Relaxed structures: Cmcm KCuO2(010) on R-3m Sb2Te2Se(0001)

4 cells of KCuO2(010) on 6 of Sb2Te2Se(0001), with [100] along [1-210]; the film is strained by +0.9% and −2.4% in the plane and +0.5% along its normal. The learned potential PET-MAD placed the film on the substrate, for up to three pairs of terminations. DFT then relaxed up to 6 Å on each side of the interface, with the rest of the substrate held and the rest of the film rigid, and the same atoms of each slab alone.

The interface (32 Cu, 32 K, 64 O, 36 Sb, 18 Se and 36 Te atoms), relaxed in r2SCAN+rVV10:
218
Lattice="4.1991 0 0 0 21.8191 0 0 0 67.2" pbc="T T F"
Te 0.005 -0.001 7.432
Te 2.104 3.635 7.432
Te 0.005 7.272 7.432
Te 2.104 10.908 7.432
Te 0.005 14.545 7.432
Te 2.104 18.181 7.432
Sb 2.103 1.214 9.155
Sb 0.004 4.85 9.155
Sb 2.103 8.486 9.155
Sb 0.004 12.123 9.155
Sb 2.103 15.759 9.155
Sb 0.004 19.396 9.155
Se 0.006 2.427 10.952
Se 2.105 6.063 10.952
Se 0.006 9.7 10.952
Se 2.105 13.336 10.952
Se 0.006 16.973 10.952
Se 2.105 20.609 10.952
Sb 0 0 12.745
Sb 2.1 3.636 12.745
Sb 0 7.273 12.745
Sb 2.1 10.91 12.745
Sb 0 14.546 12.745
Sb 2.1 18.183 12.745
Te 2.1 1.212 14.48
Te 0 4.849 14.48
Te 2.1 8.485 14.48
Te 0 12.122 14.48
Te 2.1 15.758 14.48
Te 0 19.395 14.48
Te 0 2.424 17.589
Te 2.1 6.061 17.589
Te 0 9.697 17.589
Te 2.1 13.334 17.589
Te 0 16.97 17.589
Te 2.1 20.607 17.589
Sb 0 0 19.323
Sb 2.1 3.636 19.323
Sb 0 7.273 19.323
Sb 2.1 10.91 19.323
Sb 0 14.546 19.323
Sb 2.1 18.183 19.323
Se 2.1 1.212 21.105
Se 0 4.849 21.105
Se 2.1 8.485 21.105
Se 0 12.122 21.105
Se 2.1 15.758 21.105
Se 0 19.395 21.105
Sb 0 2.424 22.886
Sb 2.1 6.061 22.886
Sb 0 9.697 22.886
Sb 2.1 13.334 22.886
Sb 0 16.97 22.886
Sb 2.1 20.607 22.886
Te 0 0 24.62
Te 2.1 3.636 24.62
Te 0 7.273 24.62
Te 2.1 10.91 24.62
Te 0 14.546 24.62
Te 2.1 18.183 24.62
Te 2.1 1.212 27.729
Te 0 4.849 27.729
Te 2.1 8.485 27.729
Te 0 12.122 27.729
Te 2.1 15.758 27.729
Te 0 19.395 27.729
Sb 0 2.424 29.464
Sb 2.1 6.061 29.464
Sb 0 9.697 29.464
Sb 2.1 13.334 29.464
Sb 0 16.97 29.464
Sb 2.1 20.607 29.464
Se 2.09 3.643 31.266
Se 0.001 7.288 31.262
Se 2.115 10.904 31.258
Se 0.006 14.551 31.267
Se 2.096 18.195 31.264
Se 4.181 21.809 31.254
Sb 2.053 1.194 32.986
Sb 0.003 4.869 33.026
Sb 0.04 12.108 32.991
Sb 2.09 15.773 33.029
Sb 2.084 8.473 33.07
Sb 0.008 19.381 33.069
Te 4.149 2.427 34.696
Te 2.147 13.337 34.712
Te 2.101 6.048 34.795
Te 4.189 9.719 34.786
Te 4.193 16.955 34.792
Te 2.104 20.627 34.788
K 0.96 7.92 37.926
K 0.936 18.849 37.926
K 1.077 2.477 37.984
K 0.817 13.386 37.961
O 3.073 6.595 38.95
O 3.038 9.261 38.947
O 3.017 17.508 38.946
O 3.052 20.174 38.95
O 3.159 1.143 38.962
O 3.166 3.806 38.961
O 2.931 12.052 38.954
O 2.924 14.717 38.953
Cu 3.108 5.203 40.123
Cu 3.014 10.656 40.117
Cu 2.999 16.113 40.117
Cu 3.093 21.565 40.123
Cu 3.142 2.475 40.206
Cu 3.063 7.93 40.191
Cu 2.962 13.384 40.198
Cu 3.042 18.839 40.192
O 3.103 1.077 41.374
O 3.116 3.872 41.374
O 3.084 6.538 41.366
O 3.058 9.323 41.363
O 3.019 11.988 41.366
O 3.007 14.78 41.366
O 3.038 17.445 41.363
O 3.064 20.23 41.367
K 0.998 5.204 42.505
K 0.939 10.655 42.502
K 0.923 16.112 42.502
K 0.982 21.562 42.505
K 3.059 2.475 43.622
K 3.059 7.93 43.622
K 3.059 13.385 43.622
K 3.059 18.839 43.622
O 0.96 1.133 44.754
O 0.959 3.818 44.754
O 0.96 6.587 44.754
O 0.959 9.272 44.754
O 0.96 12.042 44.754
O 0.959 14.727 44.754
O 0.96 17.497 44.754
O 0.959 20.182 44.754
Cu 0.96 5.202 45.946
Cu 0.96 10.657 45.946
Cu 0.96 16.112 45.946
Cu 0.96 21.567 45.946
Cu 0.96 2.475 46
Cu 0.96 7.93 46
Cu 0.96 13.384 46
Cu 0.96 18.839 46
O 0.96 1.09 47.192
O 0.959 3.86 47.192
O 0.96 6.545 47.192
O 0.959 9.315 47.192
O 0.96 12 47.192
O 0.959 14.769 47.192
O 0.96 17.454 47.192
O 0.959 20.224 47.192
K 3.059 5.202 48.324
K 3.059 10.657 48.324
K 3.059 16.112 48.324
K 3.059 21.567 48.324
K 0.96 2.475 49.449
K 0.96 7.93 49.449
K 0.96 13.385 49.449
K 0.96 18.839 49.449
O 3.06 1.133 50.582
O 3.059 3.818 50.582
O 3.06 6.587 50.582
O 3.059 9.272 50.582
O 3.06 12.042 50.582
O 3.059 14.727 50.582
O 3.06 17.497 50.582
O 3.059 20.182 50.582
Cu 3.059 2.475 51.828
Cu 3.059 5.202 51.773
Cu 3.059 7.93 51.828
Cu 3.059 10.657 51.773
Cu 3.059 13.384 51.828
Cu 3.059 16.112 51.773
Cu 3.059 18.839 51.828
Cu 3.059 21.567 51.773
O 3.059 1.09 53.019
O 3.059 3.86 53.019
O 3.059 6.545 53.019
O 3.059 9.315 53.019
O 3.059 12 53.019
O 3.059 14.769 53.019
O 3.059 17.454 53.019
O 3.059 20.224 53.019
K 0.96 5.202 54.151
K 0.96 10.657 54.151
K 0.96 16.112 54.151
K 0.96 21.567 54.151
K 3.065 2.473 55.269
K 3.065 7.928 55.269
K 3.065 13.383 55.269
K 3.065 18.837 55.269
O 0.96 1.141 56.397
O 0.959 3.809 56.396
O 0.96 6.596 56.397
O 0.959 9.264 56.396
O 0.96 12.05 56.397
O 0.959 14.718 56.396
O 0.96 17.505 56.397
O 0.959 20.173 56.396
Cu 0.963 2.476 57.645
Cu 0.963 5.202 57.569
Cu 0.963 7.931 57.645
Cu 0.963 10.657 57.569
Cu 0.963 13.385 57.645
Cu 0.963 16.112 57.569
Cu 0.963 18.84 57.645
Cu 0.963 21.567 57.569
O 0.965 1.083 58.816
O 0.963 3.869 58.817
O 0.965 6.537 58.816
O 0.963 9.323 58.817
O 0.965 11.992 58.816
O 0.963 14.778 58.817
O 0.965 17.447 58.816
O 0.963 20.233 58.817
K 3.064 5.204 59.786
K 3.064 10.659 59.786
K 3.064 16.114 59.786
K 3.064 21.569 59.786

The strained slab of Cmcm KCuO2(010) alone (32 Cu, 32 K and 64 O atoms), relaxed in r2SCAN+rVV10:
128
Lattice="4.1991 0 0 0 21.8191 0 0 0 35.84" pbc="T T F"
K 0.959 2.477 7.019
K 0.96 7.933 7.021
K 0.94 13.388 7.021
K 0.935 18.843 7.021
O 3.055 1.142 7.991
O 3.058 3.81 7.99
O 3.057 6.596 7.991
O 3.055 9.266 7.991
O 3.036 12.05 7.991
O 3.035 14.721 7.993
O 3.027 17.506 7.991
O 3.034 20.174 7.991
Cu 3.059 2.476 9.238
Cu 3.062 5.203 9.162
Cu 3.061 7.931 9.238
Cu 3.056 10.659 9.163
Cu 3.045 13.385 9.239
Cu 3.042 16.114 9.163
Cu 3.039 18.84 9.239
Cu 3.053 21.567 9.162
O 3.061 1.083 10.411
O 3.066 3.869 10.41
O 3.068 6.537 10.41
O 3.069 9.323 10.41
O 3.06 11.991 10.412
O 3.054 14.779 10.41
O 3.049 17.446 10.411
O 3.054 20.233 10.411
K 0.967 5.205 11.538
K 0.964 10.658 11.541
K 0.951 16.115 11.539
K 0.96 21.57 11.539
K 3.063 2.475 12.656
K 3.063 7.93 12.656
K 3.063 13.385 12.656
K 3.063 18.84 12.656
O 0.964 1.133 13.789
O 0.963 3.818 13.789
O 0.964 6.588 13.789
O 0.963 9.273 13.789
O 0.964 12.043 13.789
O 0.963 14.727 13.789
O 0.964 17.497 13.789
O 0.963 20.182 13.789
Cu 0.964 2.475 15.035
Cu 0.964 5.203 14.98
Cu 0.964 7.93 15.035
Cu 0.964 10.658 14.98
Cu 0.964 13.385 15.035
Cu 0.964 16.112 14.98
Cu 0.964 18.84 15.035
Cu 0.964 21.567 14.98
O 0.964 1.091 16.226
O 0.963 3.86 16.226
O 0.964 6.545 16.226
O 0.963 9.315 16.226
O 0.964 12 16.226
O 0.963 14.77 16.226
O 0.964 17.455 16.226
O 0.963 20.225 16.226
K 3.063 5.203 17.358
K 3.063 10.658 17.358
K 3.063 16.112 17.358
K 3.063 21.567 17.358
K 0.964 2.475 18.484
K 0.964 7.93 18.484
K 0.964 13.385 18.484
K 0.964 18.84 18.484
O 3.064 1.133 19.616
O 3.063 3.818 19.616
O 3.064 6.588 19.616
O 3.063 9.273 19.616
O 3.064 12.043 19.616
O 3.063 14.727 19.616
O 3.064 17.497 19.616
O 3.063 20.182 19.616
Cu 3.063 5.203 20.807
Cu 3.063 10.658 20.807
Cu 3.063 16.112 20.807
Cu 3.063 21.567 20.807
Cu 3.063 2.475 20.862
Cu 3.063 7.93 20.862
Cu 3.063 13.385 20.862
Cu 3.063 18.84 20.862
O 3.063 1.091 22.053
O 3.063 3.86 22.053
O 3.063 6.545 22.053
O 3.063 9.315 22.053
O 3.063 12 22.053
O 3.063 14.77 22.053
O 3.063 17.455 22.053
O 3.063 20.225 22.053
K 0.964 5.203 23.186
K 0.964 10.658 23.186
K 0.964 16.112 23.186
K 0.964 21.567 23.186
K 3.069 2.473 24.303
K 3.069 7.928 24.303
K 3.069 13.383 24.303
K 3.069 18.838 24.303
O 0.964 1.141 25.431
O 0.963 3.809 25.43
O 0.964 6.596 25.431
O 0.963 9.264 25.43
O 0.964 12.051 25.431
O 0.963 14.719 25.43
O 0.964 17.506 25.431
O 0.963 20.173 25.43
Cu 0.967 5.203 26.603
Cu 0.967 10.658 26.603
Cu 0.967 16.112 26.603
Cu 0.967 21.567 26.603
Cu 0.966 2.476 26.679
Cu 0.966 7.931 26.679
Cu 0.966 13.386 26.679
Cu 0.966 18.841 26.679
O 0.969 1.083 27.85
O 0.967 3.869 27.851
O 0.969 6.538 27.85
O 0.967 9.324 27.851
O 0.969 11.993 27.85
O 0.967 14.778 27.851
O 0.969 17.447 27.85
O 0.967 20.233 27.851
K 3.068 5.205 28.821
K 3.068 10.659 28.821
K 3.068 16.114 28.821
K 3.068 21.569 28.821
